Relaxed crystal structures

Sr7Cu44As23 (Fm-3m), relaxed in r2SCAN:
{"group": "Fm-3m", "cell": {"a": 16.662}, "sites": [["Sr", "4a", 0, 0, 0], ["Sr", "24e", 0.245, 0, 0], ["Cu", "32f", 0.4109, 0.4109, 0.4109], ["Cu", "48h", 0, 0.1819, 0.1819], ["Cu", "96k", 0.1373, 0.1373, 0.2546], ["As", "4b", 0.5, 0.5, 0.5], ["As", "8c", 0.25, 0.25, 0.25], ["As", "32f", 0.1113, 0.1113, 0.1113], ["As", "48i", 0.5, 0.1724, 0.1724]]}
